Relaxed structures from a DFT study of a Si dangling bond (backed by two Si and one O) near the interface of SiO2 on Si0.75Ge0.25(001) strained to Si

They can include metastable forms and reference structures, such as a clean host or a free molecule. Learned potentials proposed many of the starting structures, and made any amorphous part.

A reaction's end (Ge20H7O69Si113, charge -1), relaxed in HSE06:
209
Lattice="10.8886 0 0 0 10.8886 0 0.5327 0.1803 30.2467" pbc="T T T"
O 2.827 8.189 0.183
O 8.324 2.7 0.304
Si 1.472 1.351 0.42
Si 1.671 7.096 0.622
Si 4.465 4.127 0.681
Si 3.927 9.331 0.681
Si 7.25 1.556 0.798
Si 7.483 7.363 0.814
Si 9.166 9.104 0.772
Si 9.471 3.753 0.86
Si 2.86 5.429 1.877
Si 2.767 0.062 1.955
Si 8.35 5.499 2.012
Si 0.116 8.204 1.992
Si 5.598 8.206 1.965
Si 0.177 2.537 2.058
Si 5.703 2.758 2.103
Si 8.317 10.848 2.113
Si 4.2 1.376 3.316
Si 1.511 4.048 3.287
Si 4.225 6.79 3.291
Si 7.019 4.144 3.435
Si 9.719 6.805 3.394
Si 1.502 9.551 3.356
Si 6.874 9.552 3.419
Si 9.675 1.323 3.463
Si 2.888 2.76 4.696
Ge 0.174 5.396 4.748
Si 2.881 8.171 4.674
Si 8.314 8.188 4.717
Si 8.352 2.744 4.772
Ge 5.546 5.446 4.762
Ge 0.131 10.831 4.815
Ge 5.517 10.915 4.785
Ge 1.531 1.394 6.137
Ge 1.555 6.82 6.137
Si 4.17 9.502 6.144
Ge 6.953 1.409 6.167
Si 4.197 4.069 6.156
Si 9.687 4.057 6.173
Ge 6.962 6.84 6.153
Si 9.628 9.488 6.182
Si 5.563 2.754 7.54
Si 2.883 5.434 7.547
Si 8.325 5.424 7.515
Si 5.555 8.195 7.528
Si 11.018 8.154 7.518
Si 2.857 10.876 7.524
Si 8.306 10.883 7.541
Si 0.142 2.722 7.552
Si 4.196 1.383 8.861
Si 9.648 1.37 8.907
Si 1.526 4.061 8.893
Si 6.963 4.08 8.888
Si 4.214 6.829 8.904
Si 9.664 6.795 8.87
Si 1.489 9.513 8.874
Si 6.929 9.534 8.89
Si 8.306 8.16 10.209
Si 2.894 2.734 10.265
Si 8.308 2.744 10.281
Ge 5.585 5.436 10.278
Ge 11.014 5.405 10.259
Si 2.857 8.2 10.264
Ge 5.534 10.911 10.26
Ge 11.005 10.857 10.282
Si 9.604 9.471 11.633
Ge 1.542 1.367 11.67
Ge 6.898 1.416 11.697
Si 4.227 4.067 11.681
Si 9.661 4.065 11.689
Ge 1.52 6.793 11.667
Ge 6.984 6.831 11.686
Si 4.169 9.568 11.669
Si 11.043 2.719 13.028
Si 10.94 8.108 12.999
Si 5.556 8.235 12.98
Si 8.233 10.818 12.974
Si 2.92 5.429 13.055
Si 8.339 5.429 13.082
Si 2.864 10.9 13.125
Si 5.537 2.783 13.151
Si 9.616 1.289 14.232
Si 1.423 9.434 14.308
Si 1.557 4.054 14.386
Si 4.269 6.888 14.356
Si 6.878 9.525 14.409
Si 4.182 1.42 14.547
Si 6.978 4.136 14.485
Si 9.643 6.803 14.48
Si 10.894 10.752 15.573
Si 8.375 2.648 15.671
Si 2.808 8.157 15.688
Ge 11.093 5.413 15.785
Ge 5.769 5.742 15.827
Si 8.254 8.209 15.787
Si 3.013 2.97 15.929
Ge 5.581 10.915 15.885
O 1.054 0.866 16.331
Si 10.071 3.623 16.945
Si 7.301 1.165 17.125
Si 4.201 4.599 17.059
Si 1.812 6.57 17.101
Si 3.962 9.611 17.08
Si 9.403 9.749 17.06
Si 0.796 2.016 17.439
O 2.304 2.627 17.426
Ge 6.927 7.179 17.497
O 3.023 5.602 17.628
O 8.367 10.905 17.621
H 3.031 10.537 17.78
O 5.019 3.978 18.323
H 9.629 4.005 18.297
O 6.808 2.023 18.422
O 1.092 7.207 18.413
O 9.988 8.957 18.373
Si 5.331 8.572 18.611
O 11.182 1.27 18.782
Si 6.316 3.411 19.087
O 7.541 4.48 19.141
Si 10.625 7.678 19.142
O 9.583 6.426 19.186
Si 8.005 6.03 19.378
O 5.924 9.863 19.456
O 4.742 7.552 19.762
Si 10.909 1.272 20.368
O 5.833 3.115 20.582
O 11.038 8.167 20.624
O 9.325 1.215 20.747
O 0.664 2.628 20.925
O 4.641 0.803 21.01
O 7.746 6.325 20.965
Si 5.633 10.423 20.951
O 0.688 10.801 20.957
O 3.252 2.983 21.236
Si 4.561 7.688 21.37
Si 4.71 2.359 21.454
O 1.599 4.982 21.647
Si 10.921 9.458 21.587
O 7.032 10.91 21.562
O 3.042 7.281 21.73
Si 8.585 0.267 21.848
Si 1.787 3.366 21.81
O 4.926 9.217 21.777
O 9.341 9.727 21.829
O 5.532 6.701 22.187
Si 7.023 6.131 22.408
Si 2.327 6.096 22.567
O 6.976 4.577 22.874
O 5.212 2.549 22.979
O 0.765 9.179 22.984
O 8.725 0.942 23.295
O 1.542 2.837 23.309
O 3.466 5.283 23.371
O 1.312 6.719 23.644
O 7.723 6.992 23.584
Si 6.196 3.516 23.83
H 1.971 3.25 24.064
Si 0.654 8.094 24.174
O 10.012 7.792 24.502
Si 8.081 1.217 24.745
O 7.201 2.571 24.658
O 5.322 4.358 24.896
Si 3.909 5.127 24.909
Si 8.577 7.25 24.939
O 7.169 10.824 25.177
O 2.733 4.211 25.549
O 1.389 8.657 25.47
O 4.052 6.576 25.584
O 8.714 5.841 25.73
O 9.313 1.474 25.75
O 7.934 8.393 25.894
O 5.424 8.838 25.985
H 2.828 10.623 26.126
Si 6.863 9.578 26.182
O 0.763 2.685 26.41
Si 4.527 7.669 26.685
Si 2.125 9.456 26.669
Si 10.151 2.254 26.889
Si 2.012 3.602 26.87
O 9.37 3.651 27.198
Si 8.969 5.228 27.214
O 3.218 8.405 27.288
O 3.107 2.704 27.628
O 5.295 4.162 27.685
O 1.026 9.951 27.739
O 6.904 10.209 27.673
O 1.541 4.848 27.759
O 5.376 6.84 27.792
O 10.162 6.114 27.885
O 5.329 1.448 27.991
O 7.595 5.394 28.035
O 10.317 1.189 28.098
Si 4.565 2.838 28.305
Si 6.022 5.457 28.354
Si 6.129 0.253 28.757
Si 0.529 5.584 28.782
Si 11.006 10.771 28.809
O 9.902 9.748 29.431
O 1.363 6.743 29.542
H 7.743 7.301 29.626
O 5.111 10.196 29.579
O 7.195 0.973 29.723
O 10.752 4.532 29.789
O 4.524 3.12 29.891
O 5.803 5.383 29.96
O 0.97 0.326 30.083
H 2.258 3.818 30.11
H 2.409 4.562 30.169
